Relaxed surfaces of NaMgP (P4/nmm)

Miller indices refer to the conventional cell with roughly a = 4.3 Å, c = 6.8 Å. A slab's termination, or an adsorbate's site, needn't be the most stable one. Unless it was free, the lattice is the bulk crystal's, which may come from another functional.

A (001) slab (4 Mg, 4 Na and 4 P atoms), relaxed in r2SCAN:
12
Lattice="4.302 0 0 0 4.302 0 0 0 26.8301" pbc="T T F"
Na 1.075 1.075 7.526
P 3.226 3.226 8.504
Mg 3.226 1.075 9.976
Mg 1.075 3.226 9.976
P 1.075 1.075 11.418
Na 3.226 3.226 12.521
Na 1.075 1.075 14.309
P 3.226 3.226 15.412
Mg 3.226 1.075 16.854
Mg 1.075 3.226 16.854
P 1.075 1.075 18.326
Na 3.226 3.226 19.305
